Relaxed structures from a DFT study of B at the Σ3 (112)[1-10] symmetric tilt grain boundary in fcc Cu

They can include metastable forms and reference structures, such as a clean host or a free molecule. Learned potentials proposed many of the starting structures, and made any amorphous part.

A slab (BCu231), relaxed in r2SCAN with the first 20 atoms held:
232
Lattice="5.0567 6.1932 0 -5.0567 6.1932 0 0 0 54.39" pbc="T T F"
Cu -2.526 3.67 26.237
Cu 0.003 3.67 26.237
Cu 2.531 3.67 26.237
Cu 0.003 9.863 26.237
Cu -3.79 5.796 26.675
Cu -1.262 5.796 26.675
Cu 1.267 5.796 26.675
Cu 3.795 5.796 26.675
Cu -1.262 1.969 27.656
Cu 1.267 1.969 27.656
Cu -1.262 8.162 27.656
Cu 1.267 8.162 27.656
Cu 0.003 0.103 28.703
Cu -1.262 4.193 28.675
Cu 1.267 4.193 28.675
Cu -2.526 6.297 28.703
Cu 0.003 6.297 28.703
Cu 2.531 6.297 28.703
Cu -1.262 10.386 28.675
Cu 1.267 10.386 28.675
Cu -1.277 3.774 6.472
Cu 1.251 3.774 6.472
Cu -1.277 9.967 6.472
Cu 1.251 9.967 6.472
Cu -2.542 5.8 7.1
Cu -0.013 5.801 7.1
Cu 2.515 5.8 7.1
Cu -0.013 11.994 7.1
Cu -1.278 1.651 7.755
Cu 1.25 1.651 7.755
Cu -1.278 7.844 7.755
Cu 1.25 7.844 7.755
Cu -2.542 3.702 8.555
Cu -0.014 3.702 8.555
Cu 2.515 3.702 8.555
Cu -0.014 9.896 8.555
Cu -3.806 5.803 9.268
Cu -1.278 5.803 9.267
Cu 1.251 5.803 9.268
Cu 3.779 5.803 9.268
Cu -0.013 1.666 9.986
Cu -2.541 7.859 9.986
Cu -0.013 7.859 9.986
Cu 2.516 7.859 9.986
Cu -1.276 3.735 10.725
Cu 1.253 3.735 10.725
Cu -1.276 9.928 10.725
Cu 1.253 9.928 10.725
Cu -2.539 5.799 11.454
Cu -0.01 5.799 11.454
Cu 2.518 5.799 11.454
Cu -0.01 11.992 11.454
Cu -1.274 1.669 12.179
Cu 1.254 1.669 12.179
Cu -1.274 7.862 12.179
Cu 1.254 7.862 12.179
Cu -2.538 3.732 12.914
Cu -0.01 3.732 12.914
Cu 2.519 3.732 12.914
Cu -0.01 9.926 12.914
Cu -3.802 5.797 13.645
Cu -1.273 5.797 13.645
Cu 1.255 5.797 13.645
Cu 3.784 5.797 13.646
Cu -0.008 1.667 14.372
Cu -2.536 7.86 14.372
Cu -0.008 7.86 14.372
Cu 2.521 7.86 14.372
Cu -1.271 3.729 15.103
Cu 1.257 3.729 15.103
Cu -1.271 9.923 15.103
Cu 1.257 9.923 15.103
Cu -2.534 5.792 15.834
Cu -0.006 5.792 15.834
Cu 2.522 5.792 15.834
Cu -0.006 11.985 15.834
Cu -1.27 1.663 16.561
Cu 1.259 1.663 16.561
Cu -1.27 7.856 16.56
Cu 1.259 7.856 16.561
Cu -2.534 3.726 17.297
Cu -0.005 3.726 17.297
Cu 2.523 3.726 17.297
Cu -0.005 9.919 17.297
Cu -3.796 5.787 18.023
Cu -1.268 5.787 18.023
Cu 1.26 5.787 18.023
Cu 3.789 5.787 18.023
Cu -0.003 1.659 18.746
Cu -2.531 7.853 18.746
Cu -0.003 7.853 18.746
Cu 2.526 7.853 18.746
Cu -1.266 3.722 19.495
Cu 1.262 3.722 19.495
Cu -1.266 9.915 19.495
Cu 1.262 9.915 19.495
Cu -2.53 5.783 20.211
Cu -0.002 5.783 20.211
Cu 2.527 5.783 20.211
Cu -0.002 11.976 20.211
Cu -1.265 1.656 20.929
Cu 1.263 1.656 20.929
Cu -1.265 7.849 20.929
Cu 1.263 7.849 20.929
Cu -2.529 3.717 21.702
Cu -0.001 3.717 21.702
Cu 2.528 3.717 21.702
Cu 0 9.91 21.702
Cu -3.792 5.774 22.392
Cu -1.264 5.774 22.392
Cu 1.265 5.774 22.392
Cu 3.793 5.774 22.392
Cu 0.001 1.652 23.105
Cu -2.527 7.845 23.104
Cu 0.001 7.845 23.104
Cu 2.53 7.845 23.105
Cu -1.262 3.711 23.931
Cu 1.266 3.711 23.931
Cu -1.262 9.904 23.931
Cu 1.266 9.904 23.931
Cu -2.526 5.763 24.556
Cu 0.002 5.763 24.556
Cu 2.531 5.763 24.555
Cu 0.002 11.956 24.555
Cu -1.261 1.648 25.266
Cu 1.268 1.648 25.266
Cu -1.261 7.841 25.266
Cu 1.268 7.841 25.266
Cu 0.004 2.363 29.819
Cu -2.524 8.556 29.82
Cu 0.004 8.556 29.82
Cu 2.532 8.556 29.819
Cu -3.789 6.603 30.742
Cu -1.26 6.603 30.741
Cu 1.268 6.603 30.742
Cu 3.796 6.603 30.741
Cu -2.524 4.519 31.047
Cu 0.005 4.519 31.046
Cu 2.533 4.519 31.045
Cu 0.005 10.712 31.044
Cu -1.26 2.547 32.005
Cu 1.269 2.547 32.007
Cu -1.26 8.74 32.008
Cu 1.268 8.74 32.007
Cu 0.003 0.49 32.819
Cu -2.525 6.683 32.819
Cu 0.003 6.683 32.819
Cu 2.532 6.683 32.819
Cu -1.262 4.619 33.364
Cu 1.267 4.62 33.362
Cu -1.262 10.813 33.362
Cu 1.266 10.813 33.362
Cu 0.002 2.581 34.194
Cu -2.526 8.775 34.197
Cu 0.002 8.775 34.197
Cu 2.53 8.774 34.194
Cu -3.791 6.703 34.95
Cu -1.263 6.702 34.953
Cu 1.265 6.702 34.951
Cu 3.794 6.702 34.951
Cu -2.53 4.642 35.606
Cu 0.001 4.641 35.606
Cu 2.529 4.641 35.606
Cu -0.001 10.835 35.606
Cu -1.265 2.586 36.379
Cu 1.262 2.586 36.382
Cu -1.264 8.778 36.383
Cu 1.265 8.779 36.382
Cu -0.002 0.517 37.116
Cu -2.532 6.711 37.119
Cu -0.001 6.711 37.119
Cu 2.526 6.71 37.116
Cu 3.789 4.65 37.822
Cu -1.268 4.65 37.815
Cu 1.263 4.65 37.82
Cu 1.259 10.843 37.819
Cu -0.006 2.588 38.568
Cu -2.533 8.783 38.569
Cu -0.002 8.783 38.569
Cu 2.527 8.781 38.568
Cu -3.801 6.717 39.3
Cu -1.268 6.718 39.297
Cu 1.265 6.717 39.301
Cu 3.789 6.715 39.299
Cu -2.534 4.653 40.013
Cu -0.005 4.654 40.013
Cu 2.524 4.654 40.026
Cu -0.005 10.847 40.027
Cu -1.27 2.592 40.76
Cu 1.252 2.594 40.754
Cu -1.27 8.789 40.753
Cu 1.265 8.786 40.755
Cu -0.016 0.529 41.49
Cu -2.542 6.722 41.471
Cu -0.002 6.721 41.472
Cu 2.53 6.722 41.491
Cu -3.796 4.659 42.215
Cu -1.272 4.654 42.205
Cu 1.253 4.659 42.215
Cu 3.785 4.665 42.231
Cu -2.545 8.79 42.933
Cu 0.001 8.79 42.934
Cu -0.016 2.596 42.959
Cu 2.528 8.788 42.959
Cu -1.274 6.714 43.623
Cu -3.815 6.718 43.66
Cu 1.268 6.719 43.662
Cu 3.784 6.74 43.717
Cu -2.529 4.641 44.415
Cu -0.018 4.642 44.414
Cu 2.512 4.66 44.415
Cu -0.003 10.853 44.415
Cu 1.244 2.586 45.134
Cu -1.275 8.803 45.088
Cu 1.262 8.78 45.135
Cu -1.275 2.635 45.199
Cu -2.523 6.687 45.764
Cu -0.03 6.688 45.767
Cu 0.012 0.494 45.891
Cu 2.494 6.687 45.89
Cu 1.263 4.594 46.629
Cu 3.781 4.644 46.641
Cu 1.239 10.786 46.628
Cu -1.279 4.831 46.879
Cu 0.003 2.577 47.331
Cu -2.495 8.756 47.292
Cu -0.06 8.756 47.292
Cu 2.499 8.77 47.33
B -1.278 7.016 47.427
Cu -3.551 6.693 47.899
Cu 1.005 6.697 47.899
Cu 3.78 6.747 47.941
